Relaxed structures from a DFT study of a neutral Sn atom on Si's site in clean Si(001)-2×1, with its top two layers of Ge

They can include metastable forms and reference structures, such as a clean host or a free molecule. Learned potentials proposed many of the starting structures, and made any amorphous part.

A slab (Ge32H32Si191Sn), relaxed in r2SCAN+rVV10 with the first 64 atoms held:
256
Lattice="15.3748 0 0 0 15.3748 0 0 0 32.5" pbc="T T F"
H 1.133 1.922 6
H 2.711 1.922 6
H 4.977 1.922 6
H 6.554 1.922 6
H 8.82 1.922 6
H 10.398 1.922 6
H 12.664 1.922 6
H 14.242 1.922 6
H 1.133 5.766 6
H 2.711 5.766 6
H 4.977 5.766 6
H 6.554 5.766 6
H 8.82 5.766 6
H 10.398 5.766 6
H 12.664 5.766 6
H 14.242 5.766 6
H 1.133 9.609 6
H 2.711 9.609 6
H 4.977 9.609 6
H 6.554 9.609 6
H 8.82 9.609 6
H 10.398 9.609 6
H 12.664 9.609 6
H 14.242 9.609 6
H 1.133 13.453 6
H 2.711 13.453 6
H 4.977 13.453 6
H 6.554 13.453 6
H 8.82 13.453 6
H 10.398 13.453 6
H 12.664 13.453 6
H 14.242 13.453 6
Si 0 1.922 6.968
Si 3.844 1.922 6.968
Si 7.687 1.922 6.968
Si 11.531 1.922 6.968
Si 0 5.766 6.968
Si 3.844 5.766 6.968
Si 7.687 5.766 6.968
Si 11.531 5.766 6.968
Si 0 9.609 6.968
Si 3.844 9.609 6.968
Si 7.687 9.609 6.968
Si 11.531 9.609 6.968
Si 0 13.453 6.968
Si 3.844 13.453 6.968
Si 7.687 13.453 6.968
Si 11.531 13.453 6.968
Si 0 0 8.327
Si 3.844 0 8.327
Si 7.687 0 8.327
Si 11.531 0 8.327
Si 0 3.844 8.327
Si 3.844 3.844 8.327
Si 7.687 3.844 8.327
Si 11.531 3.844 8.327
Si 0 7.687 8.327
Si 3.844 7.687 8.327
Si 7.687 7.687 8.327
Si 11.531 7.687 8.327
Si 0 11.531 8.327
Si 3.844 11.531 8.327
Si 7.687 11.531 8.327
Si 11.531 11.531 8.327
Si 1.922 0 9.682
Si 5.766 0 9.686
Si 9.609 0 9.682
Si 13.453 0.001 9.686
Si 1.922 3.844 9.682
Si 5.765 3.844 9.686
Si 9.609 3.844 9.682
Si 13.453 3.844 9.687
Si 1.922 7.687 9.682
Si 5.766 7.687 9.686
Si 9.609 7.687 9.682
Si 13.453 7.687 9.687
Si 1.922 11.531 9.682
Si 5.765 11.531 9.686
Si 9.609 11.531 9.682
Si 13.453 11.53 9.686
Si 1.922 1.922 11.039
Si 5.766 1.922 11.046
Si 9.609 1.922 11.039
Si 13.453 1.923 11.047
Si 1.922 5.766 11.039
Si 5.766 5.766 11.047
Si 9.609 5.766 11.039
Si 13.453 5.766 11.047
Si 1.922 9.609 11.039
Si 5.766 9.609 11.046
Si 9.609 9.609 11.039
Si 13.453 9.608 11.047
Si 1.922 13.453 11.039
Si 5.766 13.453 11.046
Si 9.61 13.453 11.039
Si 13.453 13.453 11.042
Si 0.005 1.923 12.402
Si 3.839 1.923 12.401
Si 7.692 1.922 12.401
Si 11.526 1.923 12.402
Si 0.005 5.765 12.402
Si 3.839 5.766 12.402
Si 7.692 5.765 12.402
Si 11.526 5.766 12.402
Si 0.005 9.608 12.402
Si 3.839 9.609 12.401
Si 7.692 9.608 12.401
Si 11.526 9.608 12.402
Si 0.002 13.452 12.398
Si 3.84 13.454 12.401
Si 7.691 13.452 12.401
Si 11.53 13.454 12.398
Si 3.835 0.001 13.76
Si 7.692 0 13.759
Si 11.524 0 13.759
Si 0.01 3.844 13.763
Si 3.839 3.844 13.761
Si 7.697 3.843 13.762
Si 11.526 3.845 13.762
Si 0.005 7.686 13.762
Si 3.834 7.688 13.762
Si 7.692 7.687 13.761
Si 11.521 7.687 13.763
Si 0.007 11.531 13.759
Si 3.839 11.531 13.759
Si 7.696 11.53 13.76
Si 11.529 11.533 13.757
Si 0.002 15.373 13.757
Si 5.763 0.001 15.105
Si 13.451 0.004 15.105
Si 1.926 3.844 15.137
Si 5.768 3.843 15.105
Si 9.612 3.845 15.137
Si 13.456 3.845 15.106
Si 1.919 7.686 15.137
Si 5.763 7.688 15.105
Si 9.605 7.687 15.137
Si 13.45 7.686 15.106
Si 1.924 11.534 15.129
Si 5.768 11.53 15.105
Si 9.615 11.535 15.129
Si 13.455 11.527 15.105
Si 1.916 15.371 15.129
Si 9.607 15.372 15.129
Si 1.915 1.915 16.493
Si 5.766 1.923 16.46
Si 9.615 1.916 16.494
Si 13.453 1.926 16.463
Si 1.926 5.765 16.507
Si 5.766 5.766 16.457
Si 9.605 5.766 16.507
Si 13.453 5.766 16.46
Si 1.916 9.615 16.494
Si 5.765 9.609 16.46
Si 9.616 9.616 16.493
Si 13.453 9.605 16.463
Si 1.926 13.452 16.499
Si 5.766 13.453 16.456
Si 9.605 13.453 16.499
Si 13.453 13.453 16.451
Si 3.855 1.908 17.829
Si 7.675 1.918 17.831
Si 11.551 1.922 17.842
Si 15.354 1.929 17.843
Si 3.873 5.766 17.846
Si 7.658 5.765 17.846
Si 11.553 5.767 17.84
Si 15.353 5.764 17.84
Si 3.856 9.613 17.831
Si 7.676 9.623 17.828
Si 11.552 9.602 17.842
Si 15.355 9.609 17.842
Si 15.354 13.45 17.828
Si 3.871 13.454 17.842
Si 7.66 13.452 17.842
Si 11.552 13.456 17.828
Si 7.66 0.001 19.198
Si 3.851 3.826 19.182
Si 7.652 3.832 19.196
Si 11.546 3.848 19.2
Si 15.332 3.85 19.212
Si 3.88 7.699 19.196
Si 7.68 7.705 19.181
Si 11.574 7.681 19.211
Si 15.359 7.683 19.2
Si 3.871 11.53 19.198
Si 7.636 11.534 19.209
Si 11.553 11.536 19.183
Si 15.33 11.535 19.197
Si 3.896 15.372 19.209
Si 11.576 15.371 19.197
Si 15.352 15.37 19.183
Si 9.617 0.002 20.482
Si 1.914 3.852 20.504
Si 9.596 3.858 20.505
Si 1.935 7.673 20.505
Si 9.617 7.68 20.504
Si 1.914 11.529 20.482
Si 9.602 11.537 20.477
Si 1.929 15.368 20.477
Si 5.741 3.727 20.576
Si 13.429 3.845 20.629
Si 13.477 7.686 20.629
Si 5.791 7.805 20.576
Si 5.743 11.543 20.649
Si 13.431 11.54 20.615
Si 5.788 15.363 20.649
Si 13.475 15.366 20.615
Si 1.913 1.914 21.808
Si 9.607 1.923 21.816
Si 1.924 9.608 21.815
Si 9.618 9.617 21.808
Si 1.923 13.451 21.817
Si 9.608 13.455 21.817
Si 1.902 5.762 21.872
Si 9.63 5.769 21.871
Si 5.763 1.893 22.041
Si 13.448 1.909 21.986
Si 13.453 5.765 22.013
Si 5.768 9.638 22.04
Si 13.457 9.622 21.986
Si 5.766 13.453 22.023
Si 13.453 13.453 22.006
Sn 5.766 5.766 22.123
Ge 11.484 1.792 23.332
Ge 0.036 2.024 23.336
Ge 11.495 9.506 23.337
Ge 0.047 9.737 23.332
Ge 3.757 1.818 23.363
Ge 7.758 2.052 23.375
Ge 0.017 5.607 23.38
Ge 11.514 5.923 23.38
Ge 3.774 9.48 23.375
Ge 7.773 9.714 23.363
Ge 0.05 13.301 23.354
Ge 7.743 13.299 23.364
Ge 3.789 13.608 23.364
Ge 11.48 13.604 23.353
Ge 7.897 5.605 23.566
Ge 3.635 5.927 23.567
Ge 10.63 3.846 24.23
Ge 0.901 7.684 24.229
Ge 10.565 11.549 24.196
Ge 2.862 11.55 24.188
Ge 0.966 15.355 24.195
Ge 8.668 15.356 24.189
Ge 2.757 3.821 24.283
Ge 8.775 7.711 24.283
Ge 11.034 0.017 25.038
Ge 0.497 11.513 25.038
Ge 3.328 0.018 25.052
Ge 0.382 3.789 25.06
Ge 11.15 7.741 25.06
Ge 8.203 11.513 25.052
Ge 8.306 3.75 25.155
Ge 3.225 7.782 25.155

A slab (Ge32H32Si191Sn), relaxed in r2SCAN+rVV10 with the first 64 atoms held:
256
Lattice="15.3748 0 0 0 15.3748 0 0 0 32.5" pbc="T T F"
H 1.133 1.922 6
H 2.711 1.922 6
H 4.977 1.922 6
H 6.554 1.922 6
H 8.82 1.922 6
H 10.398 1.922 6
H 12.664 1.922 6
H 14.242 1.922 6
H 1.133 5.766 6
H 2.711 5.766 6
H 4.977 5.766 6
H 6.554 5.766 6
H 8.82 5.766 6
H 10.398 5.766 6
H 12.664 5.766 6
H 14.242 5.766 6
H 1.133 9.609 6
H 2.711 9.609 6
H 4.977 9.609 6
H 6.554 9.609 6
H 8.82 9.609 6
H 10.398 9.609 6
H 12.664 9.609 6
H 14.242 9.609 6
H 1.133 13.453 6
H 2.711 13.453 6
H 4.977 13.453 6
H 6.554 13.453 6
H 8.82 13.453 6
H 10.398 13.453 6
H 12.664 13.453 6
H 14.242 13.453 6
Si 0 1.922 6.968
Si 3.844 1.922 6.968
Si 7.687 1.922 6.968
Si 11.531 1.922 6.968
Si 0 5.766 6.968
Si 3.844 5.766 6.968
Si 7.687 5.766 6.968
Si 11.531 5.766 6.968
Si 0 9.609 6.968
Si 3.844 9.609 6.968
Si 7.687 9.609 6.968
Si 11.531 9.609 6.968
Si 0 13.453 6.968
Si 3.844 13.453 6.968
Si 7.687 13.453 6.968
Si 11.531 13.453 6.968
Si 0 0 8.327
Si 3.844 0 8.327
Si 7.687 0 8.327
Si 11.531 0 8.327
Si 0 3.844 8.327
Si 3.844 3.844 8.327
Si 7.687 3.844 8.327
Si 11.531 3.844 8.327
Si 0 7.687 8.327
Si 3.844 7.687 8.327
Si 7.687 7.687 8.327
Si 11.531 7.687 8.327
Si 0 11.531 8.327
Si 3.844 11.531 8.327
Si 7.687 11.531 8.327
Si 11.531 11.531 8.327
Si 1.922 0 9.682
Si 5.765 0 9.686
Si 9.609 0 9.682
Si 13.453 0.002 9.686
Si 1.922 3.844 9.682
Si 5.766 3.844 9.686
Si 9.609 3.844 9.682
Si 13.453 3.844 9.687
Si 1.922 7.687 9.682
Si 5.765 7.687 9.686
Si 9.609 7.687 9.682
Si 13.453 7.687 9.687
Si 1.922 11.531 9.682
Si 5.766 11.531 9.686
Si 9.609 11.531 9.682
Si 13.453 11.53 9.686
Si 1.922 1.922 11.039
Si 5.766 1.922 11.046
Si 9.609 1.922 11.039
Si 13.453 1.923 11.048
Si 1.922 5.766 11.039
Si 5.766 5.766 11.047
Si 9.609 5.766 11.039
Si 13.453 5.766 11.047
Si 1.922 9.609 11.039
Si 5.766 9.609 11.046
Si 9.609 9.609 11.039
Si 13.453 9.608 11.048
Si 1.922 13.453 11.039
Si 5.766 13.453 11.045
Si 9.61 13.453 11.039
Si 13.453 13.453 11.042
Si 0.005 1.923 12.402
Si 3.839 1.923 12.401
Si 7.692 1.922 12.401
Si 11.526 1.923 12.402
Si 0.005 5.765 12.402
Si 3.839 5.766 12.402
Si 7.692 5.765 12.402
Si 11.527 5.766 12.402
Si 0.005 9.608 12.402
Si 3.839 9.609 12.401
Si 7.692 9.608 12.401
Si 11.526 9.609 12.402
Si 0.001 13.453 12.398
Si 3.84 13.453 12.401
Si 7.691 13.453 12.401
Si 11.53 13.453 12.398
Si 0.007 -0.001 13.759
Si 3.84 0.001 13.759
Si 7.696 0 13.76
Si 11.529 -0.001 13.757
Si 0.005 3.845 13.762
Si 3.834 3.844 13.762
Si 7.692 3.843 13.761
Si 11.521 3.845 13.763
Si 0.01 7.686 13.763
Si 3.839 7.688 13.761
Si 7.697 7.687 13.762
Si 11.526 7.687 13.762
Si 0.002 11.532 13.757
Si 3.835 11.531 13.76
Si 7.691 11.53 13.759
Si 11.524 11.532 13.759
Si 5.768 0.001 15.105
Si 13.455 0.004 15.105
Si 1.919 3.845 15.137
Si 5.763 3.843 15.105
Si 9.605 3.844 15.137
Si 13.45 3.845 15.106
Si 1.926 7.687 15.137
Si 5.768 7.688 15.105
Si 9.612 7.686 15.137
Si 13.456 7.686 15.106
Si 1.916 11.535 15.129
Si 5.763 11.53 15.105
Si 9.607 11.534 15.129
Si 13.451 11.527 15.105
Si 1.924 15.372 15.129
Si 9.615 15.37 15.129
Si 1.917 1.916 16.494
Si 5.766 1.923 16.459
Si 9.616 1.915 16.493
Si 13.453 1.926 16.462
Si 1.926 5.766 16.506
Si 5.765 5.766 16.458
Si 9.605 5.765 16.506
Si 13.453 5.766 16.46
Si 1.915 9.616 16.493
Si 5.766 9.609 16.459
Si 9.615 9.615 16.494
Si 13.453 9.605 16.462
Si 1.926 13.453 16.499
Si 5.766 13.453 16.456
Si 9.605 13.452 16.499
Si 13.453 13.453 16.451
Si 3.857 1.917 17.831
Si 7.676 1.909 17.828
Si 11.552 1.928 17.842
Si 15.355 1.923 17.842
Si 3.873 5.764 17.846
Si 7.658 5.767 17.846
Si 11.552 5.763 17.84
Si 15.354 5.768 17.84
Si 3.856 9.622 17.828
Si 7.675 9.614 17.831
Si 11.551 9.608 17.842
Si 15.354 9.603 17.843
Si 11.552 13.449 17.828
Si 3.871 13.452 17.842
Si 7.66 13.454 17.842
Si 15.354 13.457 17.828
Si 3.871 0.001 19.198
Si 3.88 3.831 19.196
Si 7.68 3.827 19.181
Si 11.574 3.849 19.212
Si 15.36 3.848 19.2
Si 3.851 7.705 19.182
Si 7.652 7.7 19.196
Si 11.546 7.683 19.199
Si 15.332 7.681 19.211
Si 3.896 11.533 19.209
Si 7.66 11.53 19.198
Si 11.576 11.534 19.197
Si 15.353 11.536 19.183
Si 7.636 15.373 19.209
Si 11.553 15.37 19.183
Si 15.33 15.371 19.197
Si 1.914 0.003 20.482
Si 1.935 3.859 20.505
Si 9.617 3.851 20.505
Si 1.914 7.681 20.505
Si 9.596 7.673 20.505
Si 1.929 11.538 20.477
Si 9.617 11.529 20.482
Si 9.602 15.368 20.478
Si 5.791 3.727 20.576
Si 13.477 3.845 20.629
Si 13.429 7.686 20.628
Si 5.74 7.804 20.576
Si 5.788 11.543 20.649
Si 13.475 11.54 20.615
Si 5.743 15.362 20.649
Si 13.43 15.365 20.615
Si 1.924 1.924 21.816
Si 9.618 1.913 21.809
Si 1.913 9.618 21.809
Si 9.607 9.608 21.816
Si 1.923 13.456 21.817
Si 9.609 13.45 21.817
Si 1.903 5.77 21.871
Si 9.629 5.762 21.871
Si 5.768 1.893 22.041
Si 13.457 1.909 21.986
Si 13.453 5.765 22.012
Si 5.763 9.638 22.041
Si 13.448 9.622 21.986
Si 5.766 13.453 22.023
Si 13.453 13.453 22.006
Sn 5.766 5.765 22.123
Ge 0.046 1.79 23.332
Ge 11.495 2.026 23.336
Ge 0.035 9.504 23.337
Ge 11.484 9.74 23.332
Ge 7.773 1.816 23.364
Ge 3.774 2.052 23.374
Ge 11.514 5.609 23.38
Ge 0.017 5.921 23.379
Ge 7.758 9.478 23.375
Ge 3.758 9.714 23.363
Ge 3.789 13.298 23.365
Ge 11.48 13.303 23.354
Ge 0.051 13.602 23.353
Ge 7.743 13.606 23.365
Ge 3.636 5.604 23.568
Ge 7.897 5.925 23.567
Ge 0.901 3.843 24.228
Ge 10.63 7.686 24.229
Ge 0.965 11.547 24.196
Ge 8.669 11.548 24.188
Ge 2.862 15.356 24.188
Ge 10.566 15.358 24.197
Ge 8.776 3.819 24.282
Ge 2.758 7.71 24.283
Ge 0.497 0.015 25.039
Ge 11.034 11.514 25.039
Ge 8.204 0.017 25.052
Ge 11.15 3.791 25.06
Ge 0.382 7.738 25.059
Ge 3.327 11.513 25.052
Ge 3.224 3.749 25.155
Ge 8.307 7.781 25.155

A slab (Ge32H32Si191Sn), relaxed in r2SCAN+rVV10 with the first 64 atoms held:
256
Lattice="15.3748 0 0 0 15.3748 0 0 0 32.5" pbc="T T F"
H 1.133 1.922 6
H 2.711 1.922 6
H 4.977 1.922 6
H 6.554 1.922 6
H 8.82 1.922 6
H 10.398 1.922 6
H 12.664 1.922 6
H 14.242 1.922 6
H 1.133 5.766 6
H 2.711 5.766 6
H 4.977 5.766 6
H 6.554 5.766 6
H 8.82 5.766 6
H 10.398 5.766 6
H 12.664 5.766 6
H 14.242 5.766 6
H 1.133 9.609 6
H 2.711 9.609 6
H 4.977 9.609 6
H 6.554 9.609 6
H 8.82 9.609 6
H 10.398 9.609 6
H 12.664 9.609 6
H 14.242 9.609 6
H 1.133 13.453 6
H 2.711 13.453 6
H 4.977 13.453 6
H 6.554 13.453 6
H 8.82 13.453 6
H 10.398 13.453 6
H 12.664 13.453 6
H 14.242 13.453 6
Si 0 1.922 6.968
Si 3.844 1.922 6.968
Si 7.687 1.922 6.968
Si 11.531 1.922 6.968
Si 0 5.766 6.968
Si 3.844 5.766 6.968
Si 7.687 5.766 6.968
Si 11.531 5.766 6.968
Si 0 9.609 6.968
Si 3.844 9.609 6.968
Si 7.687 9.609 6.968
Si 11.531 9.609 6.968
Si 0 13.453 6.968
Si 3.844 13.453 6.968
Si 7.687 13.453 6.968
Si 11.531 13.453 6.968
Si 0 0 8.327
Si 3.844 0 8.327
Si 7.687 0 8.327
Si 11.531 0 8.327
Si 0 3.844 8.327
Si 3.844 3.844 8.327
Si 7.687 3.844 8.327
Si 11.531 3.844 8.327
Si 0 7.687 8.327
Si 3.844 7.687 8.327
Si 7.687 7.687 8.327
Si 11.531 7.687 8.327
Si 0 11.531 8.327
Si 3.844 11.531 8.327
Si 7.687 11.531 8.327
Si 11.531 11.531 8.327
Si 1.922 0.001 9.681
Si 5.765 0 9.687
Si 9.609 0 9.682
Si 13.453 0 9.687
Si 1.922 3.845 9.681
Si 5.765 3.844 9.687
Si 9.609 3.844 9.682
Si 13.453 3.844 9.687
Si 1.922 7.687 9.681
Si 5.766 7.687 9.687
Si 9.609 7.687 9.682
Si 13.453 7.687 9.687
Si 1.922 11.53 9.681
Si 5.765 11.531 9.687
Si 9.609 11.531 9.682
Si 13.453 11.531 9.687
Si 1.922 1.923 11.037
Si 5.765 1.922 11.047
Si 9.609 1.922 11.038
Si 13.453 1.922 11.047
Si 1.922 5.766 11.038
Si 5.765 5.766 11.048
Si 9.609 5.766 11.039
Si 13.453 5.765 11.048
Si 1.922 9.608 11.037
Si 5.765 9.609 11.047
Si 9.609 9.609 11.038
Si 13.453 9.609 11.047
Si 1.922 13.453 11.035
Si 5.765 13.453 11.048
Si 9.609 13.453 11.038
Si 13.454 13.453 11.048
Si 0.006 1.924 12.4
Si 3.837 1.923 12.401
Si 7.692 1.922 12.401
Si 11.526 1.923 12.401
Si 0.006 5.765 12.402
Si 3.838 5.766 12.402
Si 7.693 5.765 12.402
Si 11.526 5.766 12.402
Si 0.006 9.608 12.401
Si 3.837 9.607 12.4
Si 7.692 9.608 12.401
Si 11.526 9.609 12.401
Si 0.009 13.454 12.401
Si 3.835 13.452 12.401
Si 7.693 13.452 12.401
Si 11.525 13.454 12.401
Si 0.008 0.003 13.758
Si 3.827 0.001 13.758
Si 7.692 0 13.759
Si 11.52 0.002 13.76
Si 0.011 3.843 13.763
Si 3.836 3.845 13.761
Si 7.697 3.843 13.761
Si 11.525 3.845 13.761
Si 0.007 7.686 13.761
Si 3.832 7.688 13.763
Si 7.693 7.687 13.761
Si 11.521 7.688 13.761
Si 0.017 11.531 13.758
Si 3.835 11.528 13.758
Si 7.699 11.529 13.76
Si 11.526 11.531 13.759
Si 1.917 0.004 15.141
Si 9.605 0.002 15.136
Si 13.453 0.004 15.097
Si 1.925 3.844 15.141
Si 5.767 3.842 15.103
Si 9.612 3.843 15.138
Si 13.455 3.845 15.104
Si 1.919 7.687 15.141
Si 5.763 7.686 15.104
Si 9.606 7.688 15.138
Si 13.451 7.689 15.103
Si 1.927 11.527 15.141
Si 5.765 11.527 15.097
Si 9.614 11.529 15.136
Si 13.461 11.536 15.094
Si 5.757 15.37 15.094
Si 5.756 1.914 16.446
Si 13.463 9.617 16.445
Si 5.758 13.448 16.445
Si 13.46 13.458 16.445
Si 1.918 1.926 16.512
Si 9.606 1.923 16.506
Si 13.451 1.922 16.455
Si 1.922 5.766 16.508
Si 5.765 5.764 16.456
Si 9.609 5.765 16.503
Si 13.453 5.767 16.456
Si 1.926 9.605 16.512
Si 5.768 9.609 16.455
Si 9.613 9.608 16.506
Si 1.922 13.453 16.503
Si 9.609 13.453 16.499
Si 3.87 1.915 17.844
Si 7.648 1.911 17.828
Si 11.555 1.921 17.841
Si 15.341 1.934 17.846
Si 3.87 5.761 17.843
Si 7.663 5.761 17.839
Si 11.555 5.77 17.839
Si 15.348 5.77 17.843
Si 3.877 9.597 17.846
Si 7.663 9.61 17.841
Si 11.571 9.62 17.827
Si 15.349 9.616 17.843
Si 7.653 13.442 17.823
Si 3.868 13.45 17.837
Si 11.565 13.464 17.823
Si 15.351 13.456 17.837
Si 15.347 0.005 19.193
Si 3.868 3.839 19.201
Si 7.606 3.832 19.187
Si 11.552 3.848 19.196
Si 15.308 3.857 19.213
Si 3.91 7.674 19.213
Si 7.666 7.683 19.196
Si 11.612 7.699 19.187
Si 15.35 7.692 19.2
Si 3.872 11.526 19.193
Si 7.641 11.534 19.201
Si 11.57 11.547 19.179
Si 15.326 11.539 19.205
Si 3.893 15.367 19.205
Si 7.649 15.358 19.179
Si 11.578 15.371 19.201
Si 9.568 3.738 20.43
Si 9.65 7.792 20.43
Si 1.929 0.002 20.48
Si 1.905 3.839 20.476
Si 1.939 7.693 20.476
Si 1.914 11.53 20.48
Si 9.616 11.568 20.461
Si 9.602 15.337 20.461
Si 13.472 0.008 20.631
Si 5.747 11.523 20.632
Si 13.432 11.544 20.634
Si 5.787 15.362 20.635
Si 5.74 3.834 20.654
Si 13.415 3.86 20.658
Si 5.803 7.671 20.658
Si 13.478 7.697 20.653
Si 1.917 1.922 21.818
Si 9.6 1.861 21.778
Si 1.921 5.766 21.794
Si 1.926 9.61 21.818
Si 9.618 9.669 21.777
Si 1.922 13.453 21.811
Si 9.609 13.452 21.829
Si 5.769 1.904 22.019
Si 13.446 1.928 22.013
Sn 9.609 5.765 21.996
Si 5.772 9.603 22.013
Si 13.45 9.627 22.018
Si 5.768 13.439 22.018
Si 13.451 13.467 22.017
Si 5.752 5.749 22.058
Si 13.466 5.783 22.058
Ge 11.439 1.856 23.298
Ge 7.762 2.004 23.334
Ge 0.087 5.633 23.348
Ge 3.756 5.897 23.347
Ge 11.456 9.527 23.334
Ge 7.779 9.675 23.298
Ge 3.788 1.781 23.36
Ge 0.047 2.06 23.36
Ge 3.797 9.47 23.36
Ge 0.056 9.749 23.359
Ge 0.057 13.322 23.353
Ge 7.737 13.257 23.373
Ge 3.787 13.583 23.353
Ge 11.482 13.65 23.373
Ge 7.512 5.567 23.687
Ge 11.706 5.965 23.686
Ge 0.971 0.004 24.194
Ge 2.86 3.835 24.196
Ge 10.625 3.925 24.25
Ge 0.983 7.695 24.197
Ge 2.873 11.526 24.194
Ge 10.552 11.587 24.187
Ge 8.666 15.32 24.188
Ge 8.595 7.606 24.251
Ge 11.027 0.083 25.037
Ge 0.499 3.848 25.047
Ge 3.344 7.683 25.047
Ge 8.192 11.449 25.037
Ge 0.508 11.537 25.044
Ge 3.335 15.368 25.045
Ge 8.248 3.683 25.137
Ge 10.973 7.848 25.137
